Relaxed point defects in Ga5As3S3 (Pna21)

Each is one defect in a periodic cell, named by the atoms that it adds and removes. Nearby atoms may have rearranged, and its site needn't be the most stable one. Unless it was free, the lattice is the bulk crystal's, which may come from another functional.

Ge in place of one As atom (As23Ga40GeS24, charge +1), loosely relaxed in r2SCAN+rVV10:
88
Lattice="0 0 -12.7601 0 11.5864 -6.3801 13.4068 0 0" pbc="T T T"
As 9.362 8.64 -16.7
As 2.711 8.765 -16.66
As 6.123 10.671 -16.7
S 12.791 10.658 -16.592
Ga 10.483 6.611 -15.986
Ga 3.83 10.8 -15.956
Ga 0.404 8.824 -15.877
Ga 4.034 6.881 -15.825
Ga 7.08 8.607 -15.836
Ga 10.708 10.504 -15.844
As 0.63 4.877 -13.575
As 10.494 6.717 -13.563
As 10.757 2.856 -13.506
As 4.048 2.965 -13.495
S 3.988 6.912 -13.473
S 7.127 8.628 -13.489
S 0.479 8.782 -13.539
S 10.647 10.462 -13.484
As 3.811 10.688 -13.519
S 7.307 4.85 -13.392
S 0.578 0.978 -13.271
Ga 12.834 6.837 -12.867
Ga 9.63 0.835 -12.788
Ga 2.909 4.99 -12.804
Ga 2.652 8.674 -12.812
Ga 9.319 8.695 -12.784
Ga 6.122 10.578 -12.766
Ga 9.395 4.719 -12.654
Ga 2.7 1.11 -12.624
Ga 13.033 2.882 -12.646
Ga 6.331 3.013 -12.635
Ge 12.543 7.028 -10.492
As 2.891 4.909 -10.364
S 12.559 9.484 -10.398
As 9.643 0.948 -10.349
S 2.722 1.115 -10.269
S 6.219 2.965 -10.283
S 12.914 3.241 -10.314
S 9.336 4.672 -10.292
As 9.177 8.569 -10.341
As 2.842 8.744 -10.347
As 6.109 10.647 -10.331
S 6.162 6.662 -10.139
Ga 7.321 1.05 -9.569
Ga 4.017 2.884 -9.556
Ga 10.738 2.987 -9.577
Ga 10.356 6.6 -9.579
Ga 3.841 10.829 -9.563
Ga 0.636 5.122 -9.498
Ga 4.083 6.824 -9.468
Ga 6.973 8.578 -9.413
Ga 10.551 10.311 -9.43
Ga 0.796 8.521 -9.181
As 7.318 0.958 -7.134
As 10.744 2.848 -7.138
As 4.038 2.97 -7.116
As 0.613 4.894 -7.104
As 10.485 6.719 -7.149
S 3.991 6.9 -7.11
S 7.131 8.65 -7.072
S 10.679 10.46 -7.122
As 3.813 10.696 -7.134
S 7.314 4.846 -6.979
S 0.517 8.763 -6.974
S 0.598 0.925 -6.941
Ga 9.621 0.821 -6.417
Ga 2.927 4.993 -6.386
Ga 9.335 8.708 -6.374
Ga 6.127 10.608 -6.364
Ga 2.703 1.101 -6.254
Ga 13.024 2.802 -6.3
Ga 6.331 3.001 -6.252
Ga 9.404 4.703 -6.257
Ga 12.78 6.807 -6.325
Ga 2.756 8.674 -6.311
As 9.727 0.861 -3.969
As 2.947 4.877 -3.961
S 2.744 1.128 -3.892
S 6.298 2.914 -3.901
S 12.99 2.85 -3.937
S 9.464 4.652 -3.912
As 12.801 6.756 -3.922
S 6.111 6.758 -3.815
Ga 7.376 0.979 -3.186
Ga 4.095 2.875 -3.178
Ga 10.81 2.917 -3.186
Ga 0.629 4.787 -3.23
As 7.333 0.965 -0.758

Ge in place of one As atom (As23Ga40GeS24, atomic moments summing to 0.6 μB), relaxed in r2SCAN+rVV10:
88
Lattice="0 0 -12.7601 0 11.5864 -6.3801 13.4068 0 0" pbc="T T T"
As 9.357 8.622 -16.696
As 2.658 8.745 -16.699
As 6.11 10.621 -16.697
S 12.774 10.637 -16.588
Ga 10.522 6.622 -15.977
Ga 3.804 10.751 -15.971
Ga 3.987 6.866 -15.857
Ga 0.372 8.8 -15.851
Ga 7.077 8.563 -15.824
Ga 10.689 10.5 -15.847
As 10.753 2.829 -13.508
As 4.046 2.95 -13.495
As 0.598 4.845 -13.517
As 10.51 6.716 -13.536
S 3.947 6.881 -13.518
S 7.146 8.606 -13.471
S 0.44 8.762 -13.517
S 10.647 10.477 -13.489
As 3.797 10.641 -13.536
S 7.326 4.839 -13.365
Ga 9.597 0.827 -12.783
Ga 2.903 4.963 -12.783
Ga 12.824 6.827 -12.775
Ga 2.623 8.624 -12.751
Ga 9.343 8.709 -12.77
Ga 6.101 10.547 -12.763
Ga 9.422 4.703 -12.655
Ga 2.713 1.082 -12.627
Ga 13.033 2.793 -12.637
Ga 6.326 3.001 -12.634
As 9.596 0.928 -10.344
S 2.751 1.096 -10.276
S 6.259 2.949 -10.284
S 12.967 2.86 -10.285
S 9.501 4.705 -10.297
As 2.92 4.861 -10.344
As 12.858 6.806 -10.34
As 9.356 8.633 -10.324
Ge 2.69 8.696 -10.342
As 6.063 10.578 -10.33
S 12.744 10.686 -10.181
S 6.148 6.646 -10.103
Ga 7.287 1.011 -9.564
Ga 4.061 2.866 -9.571
Ga 10.773 2.916 -9.572
Ga 0.607 4.806 -9.581
Ga 10.538 6.646 -9.594
Ga 3.737 10.761 -9.554
Ga 4.027 6.89 -9.459
Ga 7.073 8.538 -9.444
Ga 0.407 8.9 -9.436
Ga 10.66 10.51 -9.449
As 10.518 6.718 -7.156
As 7.291 0.938 -7.133
As 10.752 2.824 -7.127
As 4.048 2.952 -7.125
As 0.596 4.843 -7.148
S 3.96 6.879 -7.078
S 7.153 8.62 -7.088
S 0.458 8.778 -7.08
S 10.646 10.477 -7.097
As 3.812 10.667 -7.129
S 0.621 0.948 -6.984
S 7.332 4.829 -6.982
Ga 9.59 0.819 -6.406
Ga 2.893 4.957 -6.406
Ga 12.83 6.82 -6.394
Ga 2.661 8.652 -6.378
Ga 9.345 8.706 -6.379
Ga 6.122 10.558 -6.365
Ga 2.721 1.074 -6.271
Ga 13.032 2.788 -6.255
Ga 6.324 2.996 -6.25
Ga 9.427 4.7 -6.27
As 9.567 0.925 -3.965
As 2.889 4.857 -3.968
As 12.813 6.745 -3.964
S 2.753 1.123 -3.913
S 12.95 2.833 -3.902
S 6.249 2.941 -3.898
S 9.46 4.691 -3.912
S 6.086 6.729 -3.811
Ga 7.251 0.988 -3.185
Ga 4.054 2.88 -3.177
Ga 10.754 2.918 -3.191
Ga 0.584 4.777 -3.188
As 7.297 0.944 -0.757
S 0.624 0.953 -0.604

Ge in place of one As atom (As47Ga80GeS48, charge -1), relaxed in r2SCAN+rVV10:
176
Lattice="0 -11.5864 -12.7601 0 11.5864 -12.7601 13.4068 -11.5864 0" pbc="T T T"
S 9.457 -6.91 -23.055
As 2.657 -2.823 -23.085
S 12.79 -12.534 -22.942
S 6.072 -4.838 -22.942
Ga 3.823 -0.827 -22.361
Ga 10.78 -8.667 -22.338
Ga 3.978 -4.697 -22.227
Ga 0.38 -2.786 -22.216
S 10.642 -12.688 -19.87
As 7.291 -10.633 -19.903
As 10.75 -8.759 -19.89
As 10.505 -4.868 -19.916
S 3.931 -4.687 -19.871
S 7.142 -2.965 -19.862
S 0.44 -2.834 -19.866
As 3.801 -0.927 -19.923
S 7.327 -6.739 -19.745
S 0.622 0.951 -19.749
Ga 12.807 -16.363 -19.153
Ga 9.585 -10.758 -19.166
Ga 2.885 -6.624 -19.167
Ga 2.636 -2.914 -19.144
Ga 9.337 -2.882 -19.139
Ga 6.11 -1.022 -19.146
Ga 13.033 -8.79 -19.029
Ga 6.322 -8.578 -19.025
Ga 9.424 -6.88 -19.033
Ga 2.72 1.095 -19.041
As 12.816 -16.428 -16.726
As 9.363 -14.551 -16.7
As 6.115 -12.537 -16.712
As 9.6 -10.655 -16.725
S 12.961 -8.756 -16.674
S 6.257 -8.625 -16.673
S 9.469 -6.897 -16.673
As 2.898 -6.725 -16.731
As 12.815 -4.845 -16.709
As 9.359 -2.966 -16.696
As 2.658 -2.825 -16.707
As 6.115 -0.953 -16.719
S 2.767 1.104 -16.686
As 2.895 4.863 -16.721
S 12.776 -12.54 -16.584
S 6.081 -4.834 -16.584
Ga 10.526 -16.551 -15.973
Ga 10.769 -8.669 -15.951
Ga 10.523 -4.966 -15.972
Ga 3.822 -0.823 -15.968
Ga 7.29 -10.565 -15.95
Ga 4.062 -8.713 -15.95
Ga 0.591 -6.808 -15.946
Ga 3.985 -4.709 -15.854
Ga 7.289 1.02 -15.948
Ga 4.06 2.874 -15.949
Ga 0.589 4.77 -15.948
Ga 7.084 -14.591 -15.832
Ga 10.69 -12.673 -15.848
Ga 7.078 -3.007 -15.827
Ga 0.375 -2.787 -15.841
Ga 10.685 -1.086 -15.844
As 10.509 -16.452 -13.535
S 7.149 -14.546 -13.481
S 10.64 -12.688 -13.49
As 3.804 -12.514 -13.537
As 7.29 -10.63 -13.521
As 10.753 -8.76 -13.506
As 4.041 -8.618 -13.508
As 0.595 -6.734 -13.518
As 10.505 -4.864 -13.534
S 3.936 -4.692 -13.524
S 7.144 -2.959 -13.478
S 0.439 -2.837 -13.515
S 10.637 -1.102 -13.488
As 3.794 -0.947 -13.545
As 7.288 0.95 -13.521
As 4.044 2.961 -13.509
As 0.588 4.837 -13.519
S 3.937 6.898 -13.49
S 0.443 8.754 -13.483
S 0.621 -10.631 -13.369
S 7.331 -6.747 -13.375
S 0.629 0.952 -13.379
Ga 9.344 -14.462 -12.762
Ga 6.113 -12.606 -12.766
Ga 9.585 -10.76 -12.785
Ga 2.897 -6.603 -12.775
Ga 12.816 -4.774 -12.766
Ga 9.335 -2.873 -12.761
Ga 9.584 0.831 -12.787
Ga 2.887 4.965 -12.788
Ga 2.639 8.668 -12.769
Ga 9.421 -18.463 -12.652
Ga 12.821 -16.342 -12.75
Ga 2.718 -10.497 -12.656
Ga 9.423 -6.882 -12.653
Ga 2.626 -2.94 -12.703
Ga 6.096 -1.018 -12.749
Ga 13.035 -20.374 -12.637
Ga 13.035 -8.809 -12.635
Ga 6.32 -8.575 -12.637
Ga 2.727 1.07 -12.65
Ga 6.325 3.009 -12.638
S 12.973 -20.325 -10.288
As 12.807 -16.4 -10.32
As 9.356 -14.559 -10.318
As 6.116 -12.538 -10.336
As 9.593 -10.659 -10.345
S 2.763 -10.494 -10.301
S 12.968 -8.758 -10.286
S 6.249 -8.627 -10.288
S 9.475 -6.901 -10.297
As 2.925 -6.704 -10.338
As 12.82 -4.842 -10.336
As 9.364 -2.959 -10.319
Ge 2.657 -2.84 -10.306
As 6.111 -0.939 -10.322
As 9.615 0.933 -10.349
S 2.783 1.137 -10.302
S 6.276 2.966 -10.288
As 2.907 4.874 -10.349
S 12.751 -12.531 -10.164
S 6.133 -4.898 -10.109
Ga 10.523 -16.566 -9.601
Ga 7.291 -10.561 -9.575
Ga 4.046 -8.706 -9.585
Ga 10.771 -8.675 -9.575
Ga 0.607 -6.783 -9.592
Ga 10.522 -4.963 -9.602
Ga 3.78 -0.854 -9.629
Ga 7.306 1.013 -9.577
Ga 4.079 2.882 -9.58
Ga 0.598 4.771 -9.578
Ga 7.083 -14.593 -9.454
Ga 10.676 -12.681 -9.459
Ga 4.003 -4.644 -9.47
Ga 7.073 -3.01 -9.464
Ga 10.693 -1.085 -9.469
Ga 0.432 -2.755 -9.443
As 0.593 -6.737 -7.151
As 10.498 -4.864 -7.162
As 3.806 -0.924 -7.167
S 10.628 -12.693 -7.099
As 7.288 -10.633 -7.143
As 10.75 -8.763 -7.128
As 4.04 -8.616 -7.135
S 3.951 -4.698 -7.076
S 7.15 -2.95 -7.1
S 0.426 -2.824 -7.068
As 4.044 2.964 -7.133
As 0.589 4.841 -7.149
S 7.327 -6.746 -6.983
S 0.624 0.952 -6.983
Ga 12.818 -16.354 -6.382
Ga 9.583 -10.761 -6.401
Ga 2.887 -6.608 -6.403
Ga 2.638 -2.923 -6.403
Ga 9.336 -2.869 -6.386
Ga 6.099 -1.017 -6.385
Ga 13.03 -8.8 -6.26
Ga 6.315 -8.579 -6.261
Ga 9.422 -6.886 -6.274
Ga 2.726 1.074 -6.273
As 9.599 -10.654 -3.962
S 12.962 -8.751 -3.909
S 6.255 -8.626 -3.91
S 9.469 -6.895 -3.916
As 2.658 -2.826 -3.947
S 2.765 1.103 -3.912
S 12.781 -12.533 -3.791
S 6.084 -4.846 -3.787
Ga 10.769 -8.665 -3.189
Ga 3.818 -0.83 -3.217
Ga 3.981 -4.702 -3.09
Ga 0.384 -2.787 -3.077
As 10.751 -8.755 -0.747
S 7.327 -6.742 -0.614
